Relaxed surfaces of Sr2Au5Sn3 (Ibam)

Miller indices refer to the conventional cell with roughly a = 11.6 Å, b = 13.0 Å, c = 6.7 Å. A slab's termination, or an adsorbate's site, needn't be the most stable one. Unless it was free, the lattice is the bulk crystal's, which may come from another functional.

A (101) slab (20 Au, 12 Sn and 8 Sr atoms), relaxed in RPBE with the first 20 atoms held:
40
Lattice="9.4288 0 0 0.0436 9.4287 0 0 0 25.8723" pbc="T T F"
Sn 2.01 4.563 10.649
Au 7.291 9.307 10.894
Sr 5.329 2.892 11.354
Au 1.882 1.874 11.462
Au 8.755 4.442 11.462
Sn 6.618 6.588 11.462
Au 4.482 8.734 11.462
Sr 0.892 7.86 11.57
Au 3.896 5.928 12.03
Sn 8.621 1.758 12.274
Sn 3.317 0.74 13.598
Au 8.086 5.999 13.843
Sr 1.661 4.067 14.303
Au 0.627 0.625 14.411
Au 7.5 3.192 14.411
Sn 5.364 5.339 14.411
Au 3.227 7.485 14.411
Sr 6.653 9.035 14.519
Au 4.691 2.619 14.979
Sn 0.543 7.364 15.223
Sn 5.75 3.239 7.258
Au 6.001 0.753 8.408
Sn 7.748 7.874 8.399
Au 1.093 8.638 8.414
Au 3.329 3.496 8.474
Sr 4.165 6.65 8.681
Sr 9.059 2.263 8.819
Au 0.347 5.935 8.943
Au 6.968 4.967 9.044
Sn 3.217 0.685 9.219
Sn 8.722 1.813 16.653
Au 5.014 6.959 16.829
Au 2.206 5.991 16.929
Sr 2.88 0.235 17.053
Sr 7.817 5.277 17.191
Au 8.653 8.431 17.399
Au 5.937 1.745 17.465
Au 1.46 3.289 17.459
Sn 4.234 4.053 17.473
Sn 6.232 8.688 18.614

A (101) slab with H added as an adsorbate (20 Au, 1 H, 12 Sn and 8 Sr atoms), relaxed in RPBE with the first 20 atoms held:
41
Lattice="9.4288 0 0 0.0436 9.4287 0 0 0 25.8723" pbc="T T F"
Sn 5.75 3.239 6.008
Sn 7.748 7.874 7.149
Au 6.001 0.753 7.158
Au 3.329 3.496 7.224
Au 1.093 8.638 7.164
Sr 4.165 6.65 7.431
Sr 9.059 2.263 7.569
Au 0.347 5.935 7.693
Au 6.968 4.967 7.794
Sn 3.217 0.685 7.969
Sn 2.01 4.563 9.399
Au 7.291 9.307 9.644
Sr 5.329 2.892 10.104
Au 1.882 1.874 10.212
Au 8.755 4.442 10.212
Sn 6.618 6.588 10.212
Au 4.482 8.734 10.212
Sr 0.892 7.86 10.32
Au 3.896 5.928 10.78
Sn 8.621 1.758 11.024
Sn 3.327 0.75 12.356
Au 8.212 6.159 12.542
Sr 1.681 4.069 12.915
Au 7.581 3.324 13.131
Sn 5.435 5.399 13.189
Au 0.669 0.834 13.286
Au 3.449 7.519 13.27
Sr 6.658 9.099 13.299
Au 4.709 2.706 13.669
Sn 0.693 7.529 13.961
Sn 8.877 2.204 15.397
Au 2.176 5.784 15.486
Au 5.116 7.009 15.653
Sr 3.025 0.328 15.848
Sr 8.027 5.543 15.924
Au 8.626 8.829 15.909
Au 6.125 1.789 16.123
Sn 4.518 4.154 16.204
Au 1.83 3.309 16.55
Sn 6.335 8.763 17.401
H 1.807 1.924 17.482

A (101) slab with H added as an adsorbate (20 Au, 1 H, 12 Sn and 8 Sr atoms), relaxed in RPBE with the first 20 atoms held:
41
Lattice="9.4288 0 0 0.0436 9.4287 0 0 0 25.8723" pbc="T T F"
Sn 5.75 3.239 6.008
Sn 7.748 7.874 7.149
Au 6.001 0.753 7.158
Au 3.329 3.496 7.224
Au 1.093 8.638 7.164
Sr 4.165 6.65 7.431
Sr 9.059 2.263 7.569
Au 0.347 5.935 7.693
Au 6.968 4.967 7.794
Sn 3.217 0.685 7.969
Sn 2.01 4.563 9.399
Au 7.291 9.307 9.644
Sr 5.329 2.892 10.104
Au 1.882 1.874 10.212
Au 8.755 4.442 10.212
Sn 6.618 6.588 10.212
Au 4.482 8.734 10.212
Sr 0.892 7.86 10.32
Au 3.896 5.928 10.78
Sn 8.621 1.758 11.024
Sn 3.345 0.736 12.344
Au 8.176 5.99 12.611
Sr 1.653 4.059 12.941
Au 0.647 0.681 13.139
Sn 5.42 5.318 13.177
Au 3.326 7.494 13.184
Sr 6.703 9.038 13.239
Au 7.659 3.139 13.369
Au 4.699 2.672 13.647
Sn 0.54 7.5 14.059
Sn 8.949 1.727 15.505
Au 2.354 5.995 15.511
Au 5.247 6.93 15.543
Sr 3.1 0.216 15.907
Au 6.14 1.817 16.047
Sr 8.063 5.328 15.981
Au 1.629 3.343 16.142
Sn 4.4 4.1 16.198
Au 9.425 8.485 16.721
Sn 6.721 8.717 17.022
H 1.464 8.73 17.542

A (101) slab with S added as an adsorbate (20 Au, 1 S, 12 Sn and 8 Sr atoms), relaxed in RPBE with the first 20 atoms held:
41
Lattice="9.4288 0 0 0.0436 9.4287 0 0 0 25.8723" pbc="T T F"
Sn 5.75 3.239 6.008
Sn 7.748 7.874 7.149
Au 6.001 0.753 7.158
Au 3.329 3.496 7.224
Au 1.093 8.638 7.164
Sr 4.165 6.65 7.431
Sr 9.059 2.263 7.569
Au 0.347 5.935 7.693
Au 6.968 4.967 7.794
Sn 3.217 0.685 7.969
Sn 2.01 4.563 9.399
Au 7.291 9.307 9.644
Sr 5.329 2.892 10.104
Au 1.882 1.874 10.212
Au 8.755 4.442 10.212
Sn 6.618 6.588 10.212
Au 4.482 8.734 10.212
Sr 0.892 7.86 10.32
Au 3.896 5.928 10.78
Sn 8.621 1.758 11.024
Sn 3.377 0.862 12.356
Au 8.127 6.032 12.638
Sn 5.491 5.055 12.98
Au 3.289 7.597 13.001
Au 0.667 0.758 13.166
Sr 1.73 4.099 13.179
Au 7.7 3.044 13.405
Sr 6.685 9.044 13.436
Sn 0.655 7.475 13.908
Au 4.755 2.509 14.018
Au 4.059 5.95 15.155
Sn 9.144 1.688 15.632
Sr 3.151 0.069 15.872
Sr 7.437 5.563 15.992
Au 1.361 5.923 16.121
S 5.79 8.074 16.142
Au 6.534 2.172 16.241
Au 1.752 3.17 16.495
Au 9.387 8.342 16.539
Sn 4.351 3.745 16.755
Sn 7.219 0.028 17.876

A (101) slab with S added as an adsorbate (20 Au, 1 S, 12 Sn and 8 Sr atoms), relaxed in RPBE with the first 20 atoms held:
41
Lattice="9.4288 0 0 0.0436 9.4287 0 0 0 25.8723" pbc="T T F"
Sn 5.75 3.239 6.008
Sn 7.748 7.874 7.149
Au 6.001 0.753 7.158
Au 3.329 3.496 7.224
Au 1.093 8.638 7.164
Sr 4.165 6.65 7.431
Sr 9.059 2.263 7.569
Au 0.347 5.935 7.693
Au 6.968 4.967 7.794
Sn 3.217 0.685 7.969
Sn 2.01 4.563 9.399
Au 7.291 9.307 9.644
Sr 5.329 2.892 10.104
Au 1.882 1.874 10.212
Au 8.755 4.442 10.212
Sn 6.618 6.588 10.212
Au 4.482 8.734 10.212
Sr 0.892 7.86 10.32
Au 3.896 5.928 10.78
Sn 8.621 1.758 11.024
Sn 3.382 0.74 12.345
Au 8.037 5.97 12.655
Sr 1.654 4.052 12.999
Au 0.667 0.688 13.116
Sn 5.34 5.265 13.19
Au 3.346 7.451 13.169
Au 7.567 3.077 13.327
Sr 6.674 9.049 13.441
Au 4.664 2.626 13.82
Sn 0.608 7.433 13.823
Sn 9.06 1.811 15.487
Au 4.913 6.531 15.689
Sr 2.946 0.34 15.801
Au 1.927 6.245 15.923
Sr 7.969 5.341 16.009
Au 6.497 2.43 16.287
Au 1.583 3.469 16.256
S 5.676 8.801 16.253
Sn 4.26 4.02 16.386
Au 9.392 8.378 16.442
Sn 7.449 0.301 17.925

A (101) slab (20 Au, 12 Sn and 8 Sr atoms), relaxed in RPBE with the first 20 atoms held:
40
Lattice="9.4288 0 0 0.0436 9.4287 0 0 0 25.8723" pbc="T T F"
Sn 5.75 3.239 6.008
Sn 7.748 7.874 7.149
Au 6.001 0.753 7.158
Au 3.329 3.496 7.224
Au 1.093 8.638 7.164
Sr 4.165 6.65 7.431
Sr 9.059 2.263 7.569
Au 0.347 5.935 7.693
Au 6.968 4.967 7.794
Sn 3.217 0.685 7.969
Sn 2.01 4.563 9.399
Au 7.291 9.307 9.644
Sr 5.329 2.892 10.104
Au 1.882 1.874 10.212
Au 8.755 4.442 10.212
Sn 6.618 6.588 10.212
Au 4.482 8.734 10.212
Sr 0.892 7.86 10.32
Au 3.896 5.928 10.78
Sn 8.621 1.758 11.024
Sn 3.362 0.808 12.345
Au 8.164 6.004 12.597
Sr 1.677 4.069 12.956
Au 0.664 0.75 13.194
Sn 5.417 5.41 13.211
Au 3.446 7.568 13.17
Au 7.649 3.161 13.306
Sr 6.694 9.058 13.375
Au 4.715 2.759 13.661
Sn 0.65 7.462 13.917
Sn 8.847 1.835 15.523
Au 2.294 6.049 15.596
Au 5.115 7.002 15.673
Sr 2.958 0.271 15.799
Sr 7.949 5.32 15.933
Au 5.993 1.784 16.114
Au 1.583 3.362 16.213
Sn 4.328 4.13 16.231
Au 8.775 8.445 16.152
Sn 6.358 8.782 17.385

A (101) slab (20 Au, 12 Sn and 8 Sr atoms), relaxed in r2SCAN with the first 20 atoms held:
40
Lattice="9.2283 0 0 0.1339 9.2274 0 0 0 25.5761" pbc="T T F"
Sn 1.991 4.427 10.577
Au 7.145 9.056 10.782
Au 1.815 1.788 11.349
Sr 5.2 2.799 11.252
Au 8.589 4.278 11.349
Sn 6.496 6.402 11.349
Au 4.402 8.526 11.349
Sr 0.889 7.645 11.447
Au 3.833 5.791 11.917
Sn 8.402 1.65 12.122
Sn 3.246 0.734 13.454
Au 7.949 5.821 13.659
Sr 1.665 3.967 14.129
Au 0.605 0.596 14.227
Au 7.38 3.086 14.227
Sn 5.286 5.21 14.227
Au 3.192 7.334 14.227
Sr 6.581 8.813 14.324
Au 4.637 2.556 14.794
Sn 0.562 7.184 14.999
Sn 5.628 3.11 7.315
Sn 7.591 7.639 8.34
Au 5.754 0.635 8.382
Au 1.067 8.361 8.362
Au 3.234 3.311 8.468
Sr 4.092 6.437 8.564
Sr 8.853 2.153 8.704
Au 0.356 5.723 8.883
Au 6.849 4.822 9.022
Sn 3.056 0.576 9.143
Sn 8.592 1.808 16.433
Au 4.932 6.79 16.554
Au 2.198 5.889 16.693
Sr 2.795 0.231 16.872
Sr 7.69 5.175 17.012
Au 8.547 8.301 17.108
Au 5.894 1.749 17.195
Au 1.486 3.25 17.214
Sn 4.191 3.973 17.237
Sn 6.154 8.502 18.261

A (101) slab with Au5SnSr2 beyond the crystal's formula (40 Au, 22 Sn and 16 Sr atoms), relaxed in r2SCAN:
78
Lattice="9.2283 0 0 0.2678 18.4547 0 0 0 29.7862" pbc="T T F"
Sn 3.731 9.797 9.308
Au 5.123 7.388 9.561
Sn 4.989 4.711 10.199
Au 7.444 5.874 10.487
Au 1.341 10.228 10.546
Sn 5.278 14.585 10.525
Sr 1.347 4.016 10.631
Sr 7.013 9.502 10.597
Au 7.929 15.454 10.643
Sr 1.784 13.43 10.727
Au 1.938 0.736 10.76
Au 2.787 7.641 10.917
Au 4.634 11.76 10.941
Sr 6.384 18.249 10.999
Au 7.081 3.125 11.108
Au 7.373 12.787 11.118
Au 4.063 2.296 11.223
Sn 0.859 16.903 11.208
Sn 0.24 7.306 11.397
Sn 8.89 1.642 12.439
Au 4.865 6.554 12.558
Sn 9.102 11.297 12.593
Au 4.863 15.945 12.981
Au 1.898 5.975 13.175
Sr 2.951 9.829 13.33
Sn 4.306 13.277 13.338
Au 2.011 15.604 13.332
Sn 4.093 4.082 13.443
Au 6.296 11.174 13.361
Au 5.919 1.913 13.512
Au 8.649 8.725 13.548
Sr 2.793 0.381 13.685
Sr 7.707 5.177 13.702
Sr 7.888 14.485 13.73
Au 8.905 17.674 13.667
Au 1.311 3.257 13.914
Sn 5.982 8.537 14.001
Au 1.628 12.787 14.022
Sn 6.205 17.785 14.402
Sn 1.006 7.512 15.384
Au 5.583 12.51 15.764
Sn 1.228 16.761 15.785
Au 5.631 3.586 15.873
Sr 8.464 1.666 16.085
Sr 4.149 6.462 16.101
Au 7.534 7.624 16.119
Sr 8.551 10.813 16.056
Au 7.79 16.573 16.238
Sn 2.85 2.761 16.344
Au 1.023 4.93 16.274
Sn 2.905 12.021 16.448
Au 0.915 14.124 16.425
Au 5.2 9.693 16.454
Sr 4.26 15.469 16.456
Au 5.044 0.868 16.611
Au 2.348 9.353 16.805
Au 2.078 0.289 17.228
Sn 7.337 14 17.193
Sn 7.281 5.201 17.347
Sn 6.971 17.991 18.389
Au 2.88 4.547 18.563
Sn 6.352 8.394 18.578
Au 9.09 3.718 18.678
Au 9.066 12.511 18.668
Sr 0.826 7.049 18.787
Au 2.577 13.538 18.846
Au 4.424 17.657 18.869
Au 5.005 6.106 19.026
Au 8.51 9.843 19.143
Sr 5.427 11.868 19.059
Sr 5.596 2.827 19.155
Au 5.87 15.069 19.24
Sr 9.426 15.796 19.189
Au 8.728 0.969 19.3
Sn 1.933 10.713 19.261
Sn 1.954 2.132 19.587
Au 2.087 17.909 20.225
Sn 3.48 15.5 20.478

A (101) slab with Au2Sn2 beyond the crystal's formula (22 Au, 14 Sn and 8 Sr atoms), relaxed in r2SCAN:
44
Lattice="9.2283 0 0 0.1339 9.2274 0 0 0 29.7862" pbc="T T F"
Au 1.455 2.08 8.015
Sn 8.219 1.783 8.88
Sn 3.341 0.792 9.388
Sr 1.483 4.005 10.486
Sn 4.749 5.412 10.49
Au 7.402 5.85 10.518
Au 0.807 0.475 10.588
Au 3.077 7.63 10.681
Au 7.16 3.148 10.904
Sr 6.398 8.891 10.893
Au 4.354 2.614 11.07
Sn 0.328 7.184 11.298
Sn 8.839 1.907 12.642
Au 4.76 6.79 13.015
Au 1.98 6.065 13.111
Sr 2.782 0.473 13.295
Au 6.119 2.02 13.374
Sn 4.139 4.095 13.433
Au 8.626 8.541 13.524
Sr 7.684 5.248 13.672
Au 1.431 3.413 13.957
Sn 5.998 8.701 14.416
Sn 1.079 7.37 15.371
Au 5.512 3.429 15.83
Sr 8.487 1.595 16.114
Au 7.679 7.529 16.262
Sn 2.804 2.748 16.354
Au 0.824 4.823 16.412
Sr 4.16 6.37 16.491
Au 4.963 0.778 16.676
Au 2.183 0.053 16.771
Sn 7.332 4.936 17.145
Sn 6.749 8.887 18.488
Au 2.589 4.229 18.716
Au 9.012 3.695 18.882
Sr 0.679 7.179 18.893
Au 4 8.441 19.105
Au 6.136 6.368 19.198
Au 8.77 0.993 19.269
Sn 2.193 1.431 19.297
Sr 5.459 2.837 19.3
Sn 3.602 6.051 20.398
Sn 7.952 5.06 20.907
Au 5.488 4.763 21.771

A (101) slab with Sn12Sr2 beyond the crystal's formula (15 Au, 21 Sn and 8 Sr atoms), relaxed in r2SCAN:
44
Lattice="9.2283 0 0 0.1339 9.2274 0 0 0 26.909" pbc="T T F"
Sn 1.585 1.861 7.601
Sn 4.371 8.708 7.557
Sn 6.689 6.596 7.713
Sr 0.833 7.591 7.836
Sn 8.699 4.1 7.923
Sn 3.883 5.69 7.952
Sn 7.825 1.324 8.145
Sn 3.322 1.011 9.952
Au 8.231 5.929 10.108
Au 3.445 7.461 10.14
Au 0.54 0.912 10.195
Au 7.642 3.086 10.439
Sn 5.534 5.291 10.421
Sr 1.856 4.131 10.573
Sr 6.618 8.859 10.784
Sn 0.879 7.49 11.222
Au 4.851 2.764 11.295
Sn 8.899 1.948 12.626
Au 4.691 6.784 12.708
Sr 2.848 0.434 13.454
Au 6.303 1.759 13.454
Sn 3.91 4.186 13.454
Sr 7.677 5.194 13.455
Au 1.921 6.204 13.454
Au 8.874 8.513 13.454
Au 1.302 3.443 14.201
Sn 6.209 8.392 14.283
Au 5.318 3.225 15.614
Sn 0.651 7.264 15.687
Sr 8.427 1.546 16.125
Sr 3.995 6.239 16.336
Au 4.956 0.438 16.47
Sn 2.782 2.578 16.488
Au 7.233 7.508 16.714
Au 0.642 4.698 16.769
Au 2.239 9.119 16.801
Sn 7.094 4.728 16.957
Sn 6.715 0.23 18.764
Sn 2.407 4.235 18.957
Sn 4.061 8.624 18.986
Sr 0.55 7.312 19.073
Sn 1.461 1.443 19.196
Sn 6.269 6.477 19.308
Sn 8.611 3.791 19.352
